Relaxed surfaces of Cs2K2PdTe2Cl2 (Pbam)

Miller indices refer to the conventional cell with roughly a = 8.0 Å, b = 18.4 Å, c = 4.0 Å. A slab's termination, or an adsorbate's site, needn't be the most stable one. Unless it was free, the lattice is the bulk crystal's, which may come from another functional.

A (110) slab (8 Cl, 8 Cs, 8 K, 4 Pd and 8 Te atoms), relaxed in r2SCAN+rVV10 with the first 16 atoms held:
36
Lattice="4.0063 0 0 0 20.2087 0 0 0 32.0305" pbc="T T F"
Cl 2.003 18.596 12.739
K 0 10.113 13.129
Te 2.003 14.239 13.772
K 0 0.419 14.088
Te 2.003 3.461 14.061
Cs 0 6.656 14.703
Cl 2.003 9.687 15.53
Cs 0 17.103 15.502
Cs 0 12.498 16.528
Cl 2.003 19.914 16.501
Cs 0 2.736 17.327
K 0 8.974 17.943
Te 2.003 5.932 17.97
Te 2.003 15.362 18.258
K 0 19.489 18.901
Cl 2.003 11.005 19.292
Cs 0 14.3 8.595
Cl 2.003 16.919 9.319
Cs 0 19.836 10.09
Te 2.003 2.838 10.622
K 0 5.84 10.853
Te 2.003 12.244 10.931
K 0 16.425 11.727
Cl 2.003 7.763 12.112
Pd 0 13.279 12.324
Pd 0 3.094 12.353
Pd 0 6.299 19.678
Pd 0 16.322 19.706
Cl 2.003 1.63 19.918
K 0 13.176 20.303
Te 2.003 17.357 21.1
K 0 3.553 21.178
Te 2.003 6.554 21.409
Cs 0 9.765 21.941
Cl 2.003 12.682 22.711
Cs 0 15.301 23.436

A (100) slab (8 Cl, 8 Cs, 8 K, 4 Pd and 8 Te atoms), relaxed in r2SCAN+rVV10 with the first 22 atoms held:
36
Lattice="4.0063 0 0 0 18.5774 0 0 0 35.3966" pbc="T T F"
Cl 2.003 4.779 13.251
Te 2.003 9.655 13.427
Te 2.003 0.367 14.016
Cl 2.003 14.068 14.192
K 0 3.174 15.188
Cs 0 6.97 15.275
Pd 0 0 15.71
Cs 0 11.607 16.144
K 0 15.404 16.231
Cl 2.003 4.51 17.228
Te 2.003 18.211 17.404
Te 2.003 8.922 17.993
Cl 2.003 13.799 18.169
K 0 6.115 19.165
Cs 0 2.318 19.252
Pd 0 9.289 19.687
Cs 0 16.259 20.121
K 0 12.462 20.208
Cl 2.003 4.779 21.205
Te 2.003 9.655 21.381
Te 2.003 0.367 21.97
Cl 2.003 14.068 22.146
Cs 0 11.54 8.794
Te 2.003 8.662 10.075
Cl 2.003 13.727 10.382
K 0 6.005 11.38
Pd 0 9.217 11.741
Cs 0 16.255 12.251
K 0 12.459 12.448
K 0 3.171 22.949
Cs 0 6.966 23.146
Pd 0 18.506 23.656
K 0 15.294 24.016
Cl 2.003 4.438 25.015
Te 2.003 17.951 25.322
Cs 0 2.251 26.603

A (210) slab (12 Cl, 12 Cs, 12 K, 6 Pd and 12 Te atoms), relaxed in r2SCAN+rVV10 with the first 34 atoms held:
54
Lattice="4.0063 0 0 0 37.9968 0 0 0 33.0308" pbc="T T F"
K 0 4.659 12.91
Cl 2.003 34.934 13.544
Cl 2.003 15.673 13.6
Te 2.003 30.46 13.719
Pd 0 1.665 14.084
Te 2.003 10.867 14.449
Cl 2.003 6.393 14.624
Cl 2.003 25.654 14.568
Cs 0 18.488 14.994
K 0 36.668 15.258
Te 2.003 1.661 15.817
K 0 14.793 15.874
Pd 0 11.581 16.028
Cs 0 32.937 15.968
Cs 0 28.221 16.089
K 0 8.368 16.183
Te 2.003 21.5 16.24
K 0 24.49 16.799
Cs 0 4.674 17.063
Cl 2.003 16.768 17.433
Cl 2.003 35.504 17.489
Te 2.003 12.294 17.608
Pd 0 21.496 17.973
Te 2.003 30.698 18.338
Cl 2.003 7.488 18.457
Cl 2.003 26.224 18.513
Cs 0 0.322 18.883
K 0 18.502 19.147
Te 2.003 21.492 19.706
K 0 34.624 19.763
Pd 0 31.412 19.917
Cs 0 10.055 19.978
Te 2.003 3.334 20.129
K 0 28.199 20.072
Cs 0 31.312 8.813
Cl 2.003 33.813 9.902
Te 2.003 28.765 10.667
Cs 0 36.648 11.19
Pd 0 29.661 12.173
K 0 32.981 12.181
Te 2.003 1.711 12.331
Cs 0 13.222 12.462
K 0 26.402 12.474
K 0 6.304 20.489
Cs 0 24.466 20.845
Cl 2.003 36.697 21.185
Te 2.003 32.137 21.497
Pd 0 3.25 21.864
Cl 2.003 7.921 22.291
Cl 2.003 27.292 22.287
K 0 0.217 22.858
Cs 0 29.714 23.479
Te 2.003 3.043 23.609
Cs 0 6.129 24.282

A (010) slab (4 Cl, 4 Cs, 4 K, 2 Pd and 4 Te atoms), relaxed in r2SCAN+rVV10 with the first 9 atoms held:
18
Lattice="4.0063 0 0 0 7.9542 0 0 0 34.1022" pbc="T T F"
Te 2.003 6.26 13.938
Pd 0 0 14.305
Te 2.003 1.694 14.672
Cs 0 4.412 16.623
K 0 0.521 17.479
Cl 2.003 6.436 18.815
Cl 2.003 2.459 19.084
K 0 4.498 20.42
Cs 0 0.434 21.276
K 0 3.398 8.55
Cl 2.003 5.368 9.555
Cl 2.003 1.574 9.842
K 0 7.39 10.958
Cs 0 3.567 12.13
Te 2.003 5.527 23.141
Pd 0 3.86 23.665
Te 2.003 2.21 24.121
Cs 0 7.436 25.581
